Relaxed structures: P-3m1 HfS2(0001) on P4/nmm SnO(001)

6 cells of HfS2(0001) on 5 of SnO(001), with [11-20] along [100]; the film is strained by +4.6% and +0.7% in the plane and −1.6% along its normal. The learned potential PET-MAD placed the film on the substrate, for up to three pairs of terminations. DFT then relaxed up to 6 Å on each side of the interface, with the rest of the substrate held and the rest of the film rigid, and the same atoms of each slab alone.

The strained slab of P-3m1 HfS2(0001) alone (24 Hf and 48 S atoms), relaxed in r2SCAN+rVV10:
72
Lattice="3.7972 0 0 0 18.9861 0 0 0 33.6" pbc="T T F"
S 0.087 0.613 6.732
S 1.984 3.777 6.731
S 0.086 6.941 6.729
S 1.984 10.104 6.73
S 0.085 13.269 6.73
S 1.984 16.433 6.731
Hf 0.087 2.739 8.121
Hf 1.984 5.903 8.121
Hf 0.082 9.067 8.121
Hf 1.982 12.23 8.121
Hf 0.08 15.395 8.121
Hf 1.989 18.559 8.123
S 1.986 1.703 9.51
S 0.087 4.869 9.509
S 1.985 8.032 9.51
S 0.086 11.197 9.51
S 1.985 14.36 9.51
S 0.087 17.525 9.511
S 0.09 0.695 12.507
S 1.989 3.859 12.507
S 0.09 7.024 12.507
S 1.989 10.188 12.507
S 0.09 13.352 12.507
S 1.989 16.517 12.507
Hf 0.092 2.822 13.899
Hf 1.991 5.986 13.899
Hf 0.092 9.151 13.899
Hf 1.991 12.315 13.899
Hf 0.092 15.479 13.899
Hf 1.991 18.644 13.899
S 1.99 1.781 15.29
S 0.091 4.945 15.29
S 1.99 8.11 15.29
S 0.091 11.274 15.29
S 1.99 14.438 15.29
S 0.091 17.603 15.29
S 0.09 0.695 18.296
S 1.989 3.859 18.296
S 0.09 7.024 18.296
S 1.989 10.188 18.296
S 0.09 13.352 18.296
S 1.989 16.517 18.296
Hf 0.092 2.822 19.687
Hf 1.991 5.986 19.687
Hf 0.092 9.151 19.687
Hf 1.991 12.315 19.687
Hf 0.092 15.479 19.687
Hf 1.991 18.644 19.687
S 1.99 1.781 21.078
S 0.091 4.945 21.078
S 1.99 8.11 21.078
S 0.091 11.274 21.078
S 1.99 14.438 21.078
S 0.091 17.603 21.078
S 0.087 0.749 24.093
S 1.986 3.914 24.093
S 0.087 7.078 24.093
S 1.986 10.243 24.093
S 0.087 13.407 24.093
S 1.986 16.571 24.093
Hf 0.087 2.874 25.482
Hf 1.986 6.039 25.482
Hf 0.087 9.203 25.482
Hf 1.986 12.367 25.482
Hf 0.087 15.532 25.482
Hf 1.986 18.696 25.482
S 1.989 1.843 26.87
S 0.09 5.007 26.87
S 1.989 8.171 26.87
S 0.09 11.336 26.87
S 1.989 14.5 26.87
S 0.09 17.665 26.87
